Relaxed structures: P4/nmm ZrSiSe(001) on I4/mmm VNi3(001)

1 cell of ZrSiSe(001) on 1 of VNi3(001), with [010] along [100]; the film is strained by −3.5% and −3.5% in the plane and +4.9% along its normal. The learned potential PET-MAD placed the film on the substrate, for up to three pairs of terminations. DFT then relaxed up to 6 Å on each side of the interface, with the rest of the substrate held and the rest of the film rigid, and the same atoms of each slab alone.

The interface (12 Ni, 4 Se, 4 Si, 4 V and 4 Zr atoms), relaxed in r2SCAN+rVV10:
28
Lattice="3.484 0 0 0 3.484 0 0 0 43.2" pbc="T T F"
Ni 1.743 0 6.779
Ni 0.002 1.743 6.779
Ni 0 0 8.433
V 1.743 1.743 8.426
Ni 0.001 1.741 10.22
Ni 1.743 3.484 10.221
V 0 0 11.977
Ni 1.742 1.742 11.977
Ni 1.742 0 13.754
Ni 0 1.742 13.754
Ni 0 0 15.523
V 1.742 1.742 15.509
Ni 1.742 0 17.308
Ni 0 1.742 17.291
V 3.483 0 19.014
Ni 1.742 1.742 19.108
Se 3.482 1.743 20.896
Zr 1.74 0.001 22.075
Si 3.482 0.002 24.22
Si 1.74 1.743 24.217
Zr 3.482 1.744 26.4
Se 1.739 0.002 27.527
Se 3.481 1.744 29.873
Zr 1.74 0.002 30.999
Si 1.743 1.741 33.168
Si 3.483 3.482 33.17
Zr 0.005 1.739 35.328
Se 1.748 3.481 36.532

The strained slab of P4/nmm ZrSiSe(001) alone (4 Se, 4 Si and 4 Zr atoms), relaxed in r2SCAN+rVV10:
12
Lattice="3.484 0 0 0 3.484 0 0 0 28.8" pbc="T T F"
Se 3.481 1.744 6.552
Zr 1.74 0.002 7.738
Si 3.481 0.002 9.921
Si 1.74 1.744 9.921
Zr 3.482 1.744 12.101
Se 1.74 0.003 13.228
Se 3.482 1.745 15.574
Zr 1.74 0.002 16.701
Si 1.744 1.741 18.87
Si 3.483 3.482 18.871
Zr 0.006 1.739 21.029
Se 1.748 3.481 22.233

The interface (12 Ni, 4 Se, 4 Si, 4 V and 4 Zr atoms), relaxed in r2SCAN+rVV10:
28
Lattice="3.484 0 0 0 3.484 0 0 0 43.2" pbc="T T F"
V 0.002 0.002 6.762
Ni 1.742 1.743 6.811
Ni 1.742 0 8.522
Ni 0.001 1.742 8.522
Ni 0.001 0.002 10.306
V 1.74 1.743 10.32
Ni 1.742 0 12.075
Ni 0 1.742 12.075
V 0 0 13.852
Ni 1.742 1.742 13.852
Ni 1.742 0 15.619
Ni 0 1.742 15.619
Ni 0 0 17.419
V 1.742 1.742 17.373
Ni 1.742 0 19.128
Ni 0 1.742 19.128
Se 1.744 1.742 20.898
Zr 0.002 0 22.02
Si 1.744 0.001 24.182
Si 0.003 1.742 24.182
Zr 1.745 1.743 26.366
Se 0.003 0.002 27.493
Se 1.745 1.744 29.839
Zr 0.003 0.001 30.965
Si 0.007 1.741 33.134
Si 1.746 3.481 33.136
Zr 1.753 1.738 35.294
Se 0.011 3.48 36.498
